Relaxed surfaces of Mg2ZnIr5B2 (P4/mbm)

Miller indices refer to the conventional cell with roughly a = 9.4 Å, c = 2.9 Å. A slab's termination, or an adsorbate's site, needn't be the most stable one. Unless it was free, the lattice is the bulk crystal's, which may come from another functional.

A (210) slab (12 B, 30 Ir, 12 Mg and 6 Zn atoms), relaxed in r2SCAN with the first 26 atoms held:
60
Lattice="2.9194 0 0 0 20.9972 0 0 0 27.1712" pbc="T T F"
Mg 0 13.34 11.359
Ir 1.46 1.79 11.481
Ir 1.46 6.299 11.486
Ir 1.46 10.808 11.491
Zn 0 16.798 11.486
Mg 0 20.255 11.612
Mg 0 8.525 12.228
Ir 1.46 15.287 12.984
Ir 1.46 18.296 12.996
B 0 5.766 13.086
B 0 10.998 13.052
Ir 1.46 4.204 13.276
Zn 0 2.1 13.586
Ir 1.46 12.598 13.586
Ir 1.46 20.992 13.895
B 0 14.198 14.119
B 0 19.431 14.085
Ir 1.46 6.901 14.175
Ir 1.46 9.909 14.187
Mg 0 16.671 14.943
Mg 0 4.941 15.559
Ir 1.46 2.409 15.69
Zn 0 8.399 15.685
Ir 1.46 14.388 15.68
Ir 1.46 18.897 15.685
Mg 0 11.856 15.812
Mg 0 0.745 7.282
Zn 0 4.196 7.306
Ir 1.46 19.277 7.32
Ir 1.46 14.687 7.372
Mg 0 16.87 8.129
Ir 1.46 2.693 8.749
B 0 14.134 8.799
B 0 19.349 8.835
Ir 1.46 5.609 8.868
Zn 0 10.472 9.246
Ir 1.46 12.591 9.249
Ir 1.46 20.993 9.429
B 0 6.897 9.662
Ir 1.46 8.41 9.809
B 0 1.591 9.912
Ir 1.46 15.286 10.02
Ir 1.46 18.333 10.044
Mg 0 4.077 10.794
Mg 0 0.119 16.256
Ir 1.46 6.829 17.156
B 0 2.468 17.3
Ir 1.46 16.862 17.442
Ir 1.46 9.765 17.506
Ir 1.46 4.121 17.742
Ir 1.46 12.546 17.93
Zn 0 14.735 17.894
B 0 18.271 17.906
B 0 11.088 18.111
Ir 1.46 19.691 18.229
Ir 1.46 1.303 18.323
B 0 5.725 18.309
Mg 0 8.127 19.109
Mg 0 3.261 19.834
Ir 1.46 5.844 19.85

A (310) slab (16 B, 40 Ir, 16 Mg and 8 Zn atoms), relaxed in r2SCAN with the first 32 atoms held:
80
Lattice="2.9194 0 0 0 29.6946 0 0 0 26.7295" pbc="T T F"
Ir 1.46 16.555 11.099
Ir 1.46 25.025 11.106
Ir 1.46 8.917 11.526
B 0 20.81 11.638
Mg 0 11.443 11.754
Mg 0 6.553 11.933
B 0 25.995 12.345
Zn 0 0 12.368
Ir 1.46 2.127 12.359
B 0 3.7 12.392
Zn 0 14.847 12.368
Ir 1.46 27.567 12.377
Mg 0 23.142 12.804
Mg 0 18.252 12.983
B 0 8.885 13.099
Ir 1.46 20.777 13.211
Ir 1.46 4.67 13.631
Ir 1.46 13.14 13.638
Ir 1.46 10.393 13.853
Ir 1.46 25.24 13.853
Ir 1.46 7.646 14.069
Ir 1.46 16.117 14.076
Ir 1.46 0.009 14.496
B 0 11.902 14.607
Mg 0 2.534 14.724
Mg 0 27.339 14.903
Zn 0 5.939 15.338
B 0 17.086 15.314
Ir 1.46 18.659 15.347
Zn 0 20.786 15.338
Ir 1.46 22.914 15.329
B 0 24.486 15.362
B 0 26.864 7.71
Ir 1.46 28.374 7.829
Ir 1.46 1.532 7.914
Ir 1.46 13.323 7.992
Ir 1.46 4.119 8.325
Ir 1.46 25.637 8.411
B 0 0.211 8.58
Ir 1.46 17.921 8.576
B 0 5.504 8.705
Mg 0 20.356 8.909
Mg 0 15.391 9.02
Zn 0 23.632 9.225
Zn 0 8.894 9.282
B 0 12.583 9.338
Ir 1.46 6.752 9.483
Ir 1.46 10.993 9.559
Mg 0 2.348 10.032
B 0 17.759 10.094
Mg 0 27.337 10.104
Ir 1.46 0.009 10.232
Ir 1.46 22.056 10.636
Ir 1.46 13.565 10.693
Ir 1.46 4.45 10.938
Ir 1.46 19.287 10.929
Mg 0 14.266 15.713
Mg 0 9.278 15.825
B 0 29.651 16.074
Ir 1.46 11.882 16.188
Ir 1.46 4.199 16.573
Ir 1.46 25.442 16.634
Ir 1.46 1.458 16.783
Ir 1.46 16.377 16.79
Ir 1.46 28.39 17.076
Ir 1.46 7.031 17.306
Ir 1.46 20.868 17.424
B 0 2.973 17.574
Mg 0 23.204 17.624
Mg 0 18.533 17.864
B 0 8.267 18.06
Ir 1.46 9.725 18.057
Ir 1.46 13.971 18.091
Zn 0 26.703 18.304
Zn 0 11.853 18.457
B 0 15.448 18.481
Mg 0 5.219 18.699
Mg 0 0.416 18.806
Ir 1.46 2.862 19.12
Ir 1.46 16.586 19.413
